Relaxed structures: Pnma IrGe(001) on I41/amd HfSiO4(100)

4 cells of IrGe(001) on 2 of HfSiO4(100), with [1-10] along [010]; the film is strained by +4.0% and −4.8% in the plane and +0.9% along its normal. The learned potential PET-MAD placed the film on the substrate, for up to three pairs of terminations. DFT then relaxed up to 6 Å on each side of the interface, with the rest of the substrate held and the rest of the film rigid, and the same atoms of each slab alone.

The interface (32 Ge, 24 Hf, 32 Ir, 96 O and 24 Si atoms), relaxed in r2SCAN+rVV10:
208
Lattice="0 6.557 0 -11.925 0 0 0 0 44.8" pbc="T T F"
O -6.214 0.001 6.517
O -0.252 0.001 6.517
O -7.203 3.277 6.517
O -1.241 3.277 6.517
O -8.563 1.182 7.57
O -2.6 1.182 7.57
O -10.816 2.094 7.568
O -4.853 2.094 7.568
Si -5.999 3.277 7.573
Si -0.037 3.277 7.573
O -10.817 4.462 7.567
O -4.854 4.462 7.567
O -8.564 5.371 7.568
O -2.601 5.371 7.568
Si -7.418 6.555 7.574
Si -1.455 6.555 7.574
Hf -8.875 3.277 7.75
Hf -2.912 3.277 7.75
Hf -10.506 6.556 7.75
Hf -4.543 6.556 7.75
O -6.978 3.279 8.922
O -1.015 3.279 8.922
O -6.438 6.555 8.922
O -0.475 6.555 8.922
O -9.338 3.279 9.769
O -3.375 3.279 9.769
O -10.043 6.555 9.77
O -4.08 6.555 9.77
Hf -5.984 0 10.973
Hf -0.022 0 10.973
O -7.882 1.214 10.985
O -1.919 1.214 10.985
O -11.498 2.063 10.986
O -5.535 2.063 10.986
Si -10.425 3.277 10.982
Hf -7.432 3.279 10.973
Si -4.463 3.277 10.982
Hf -1.469 3.279 10.973
O -11.497 4.492 10.986
O -5.534 4.492 10.986
O -7.881 5.342 10.985
O -1.919 5.342 10.985
Si -8.953 6.556 10.982
Si -2.991 6.556 10.982
O -10.021 0 12.197
O -4.058 0 12.197
O -9.358 3.279 12.197
O -3.395 3.279 12.197
O -6.376 0 13.049
O -0.414 0 13.049
O -7.039 3.279 13.049
O -1.077 3.279 13.049
Hf -10.434 0 14.262
Si -7.453 0 14.262
Hf -4.472 0 14.262
Si -1.491 0 14.262
O -8.53 1.213 14.262
O -2.567 1.213 14.262
O -10.848 2.065 14.262
O -4.886 2.065 14.262
Hf -8.944 3.279 14.262
Si -5.963 3.279 14.262
Hf -2.981 3.279 14.262
Si 0 3.279 14.262
O -10.848 4.492 14.262
O -4.886 4.492 14.262
O -8.53 5.344 14.262
O -2.567 5.344 14.262
O -6.376 0 15.475
O -0.414 0 15.475
O -7.039 3.279 15.475
O -1.077 3.279 15.475
O -10.021 0 16.327
O -4.058 0 16.327
O -9.358 3.279 16.327
O -3.395 3.279 16.327
Si -8.944 0 17.541
Hf -5.963 0 17.541
Si -2.981 0 17.541
Hf 0 0 17.541
O -7.867 1.213 17.541
O -1.904 1.213 17.541
O -11.511 2.065 17.541
O -5.549 2.065 17.541
Si -10.434 3.279 17.541
Hf -7.453 3.279 17.541
Si -4.472 3.279 17.541
Hf -1.491 3.279 17.541
O -11.511 4.492 17.541
O -5.549 4.492 17.541
O -7.867 5.344 17.541
O -1.904 5.344 17.541
O -10.021 0 18.754
O -4.058 0 18.754
O -9.358 3.279 18.754
O -3.395 3.279 18.754
O -6.376 0 19.606
O -0.414 0 19.606
O -7.039 3.279 19.606
O -1.077 3.279 19.606
Hf -10.428 0 20.806
Hf -4.463 0.001 20.837
O -8.525 1.208 20.819
O -2.557 1.216 20.813
O -10.859 2.063 20.812
O -4.888 2.066 20.819
Hf -8.953 3.276 20.82
Si -5.968 3.275 20.821
Hf -2.986 3.276 20.824
Si -0.004 3.28 20.823
O -10.857 4.495 20.815
O -4.895 4.49 20.834
O -8.519 5.341 20.821
O -2.562 5.341 20.82
Si -7.443 6.556 20.823
Si -1.492 6.556 20.817
O -6.351 0.013 22.027
O -7.057 3.249 22.029
O -1.076 3.289 22.043
O -0.424 6.554 22.044
O -10.036 0.018 22.857
O -4.002 0.024 22.903
O -3.405 3.247 22.891
O -9.375 3.288 22.874
O -5.582 4.497 24.024
O -7.896 5.345 23.978
Si -8.941 0.012 24.055
Hf -5.93 0.021 24.101
Hf 0 0.028 24.069
O -7.846 1.207 24.099
O -11.488 2.082 24.053
Hf -7.495 3.294 24.066
Si -4.493 3.304 24.096
Hf -1.473 3.313 24.113
Si -2.996 0.036 24.201
O -1.877 1.23 24.183
O -5.591 2.108 24.188
Si -10.397 3.293 24.157
O -11.502 4.505 24.154
O -1.871 5.393 24.2
O -10.055 0.042 25.242
O -4.146 0.051 25.323
O -9.256 3.277 25.299
O -3.386 3.398 25.28
Ge -6.698 5.666 26.699
Ge -0.605 2.645 26.842
Ge -9.835 0.414 27.129
Ge -3.676 3.841 27.137
Ir -10.039 2.836 27.603
Ir -4.328 6.229 27.632
Ir -1.385 4.803 27.746
Ir -7.134 1.279 27.774
Ir -0.114 0.613 28.058
Ir -5.927 3.852 28.074
Ir -8.547 5.315 28.255
Ir -2.561 2.15 28.371
Ge -11.053 4.805 28.839
Ge -5.052 1.586 28.979
Ge -8.107 3.062 29.109
Ge -2.324 6.452 29.173
Ge -10.773 2.033 29.803
Ge -4.856 5.337 29.856
Ge -7.775 0.353 29.985
Ge -1.759 3.742 30.017
Ir -10.26 6.274 30.712
Ir -1.179 1.345 30.834
Ir -4.272 3.031 30.756
Ir -7.183 4.602 30.815
Ir -8.758 2.158 31.334
Ir -11.604 3.782 31.306
Ir -5.7 0.535 31.352
Ir -2.826 5.471 31.367
Ge -3.292 1.222 32.191
Ge -6.273 2.861 32.191
Ge -9.254 4.501 32.191
Ge -0.31 6.14 32.191
Ge -9.643 0.632 33.086
Ge -0.699 2.272 33.086
Ge -3.68 3.911 33.086
Ge -6.661 5.55 33.086
Ir -7.183 1.361 33.953
Ir -10.164 3 33.953
Ir -1.22 4.64 33.953
Ir -4.202 6.279 33.953
Ir -11.667 0.539 34.512
Ir -2.723 2.179 34.512
Ir -5.705 3.818 34.512
Ir -8.686 5.457 34.512
Ge -5.137 1.489 35.358
Ge -8.118 3.129 35.358
Ge -11.1 4.768 35.358
Ge -2.156 6.407 35.358
Ge -7.756 0.381 36.232
Ge -10.737 2.02 36.232
Ge -1.793 3.659 36.232
Ge -4.775 5.298 36.232
Ir -1.233 1.373 37.107
Ir -4.215 3.013 37.107
Ir -7.196 4.652 37.107
Ir -10.177 6.291 37.107
Ir -5.699 0.522 37.581
Ir -8.68 2.161 37.581
Ir -11.661 3.8 37.581
Ir -2.718 5.439 37.581
Ge -3.34 1.148 38.302
Ge -6.322 2.787 38.302
Ge -9.303 4.426 38.302
Ge -0.359 6.065 38.302

The strained slab of Pnma IrGe(001) alone (32 Ge and 32 Ir atoms), relaxed in r2SCAN+rVV10:
64
Lattice="0 6.557 0 -11.925 0 0 0 0 25.6" pbc="T T F"
Ge -9.406 0.801 7.051
Ge -3.439 4.25 7.162
Ge -6.579 5.654 7.3
Ge -0.74 2.12 7.493
Ir -7.149 1.376 8.011
Ir -10.199 2.937 8.025
Ir -1.07 4.53 8.017
Ir -4.277 6.379 7.979
Ir -11.399 0.323 8.386
Ir -2.969 2.258 8.449
Ir -5.603 3.76 8.414
Ir -8.741 5.457 8.484
Ge -2.076 6.461 9.161
Ge -8.111 3.162 9.322
Ge -5.17 1.53 9.429
Ge -11.02 4.713 9.429
Ge -7.739 0.401 10.231
Ge -10.737 1.972 10.223
Ge -1.796 3.672 10.208
Ge -4.737 5.324 10.171
Ir -1.228 1.327 11.002
Ir -7.153 4.625 11.038
Ir -4.184 3.013 11.113
Ir -10.139 6.263 11.105
Ir -5.664 0.514 11.638
Ir -8.677 2.182 11.622
Ir -11.661 3.784 11.636
Ir -2.711 5.457 11.582
Ge -3.24 1.233 12.479
Ge -6.221 2.873 12.479
Ge -9.203 4.512 12.479
Ge -0.259 6.151 12.479
Ge -9.591 0.643 13.374
Ge -0.647 2.283 13.374
Ge -3.628 3.922 13.374
Ge -6.61 5.561 13.374
Ir -7.131 1.372 14.24
Ir -10.113 3.011 14.24
Ir -1.169 4.651 14.24
Ir -4.15 6.29 14.24
Ir -11.616 0.55 14.8
Ir -2.672 2.19 14.8
Ir -5.653 3.829 14.8
Ir -8.634 5.468 14.8
Ge -5.085 1.5 15.646
Ge -8.067 3.14 15.646
Ge -11.048 4.779 15.646
Ge -2.104 6.418 15.646
Ge -7.704 0.392 16.519
Ge -10.686 2.031 16.519
Ge -1.742 3.67 16.519
Ge -4.723 5.309 16.519
Ir -1.182 1.384 17.394
Ir -4.163 3.024 17.394
Ir -7.144 4.663 17.394
Ir -10.126 6.302 17.394
Ir -5.647 0.533 17.868
Ir -8.629 2.172 17.868
Ir -11.61 3.811 17.868
Ir -2.666 5.45 17.868
Ge -3.289 1.159 18.589
Ge -6.27 2.798 18.589
Ge -9.251 4.437 18.589
Ge -0.308 6.076 18.589
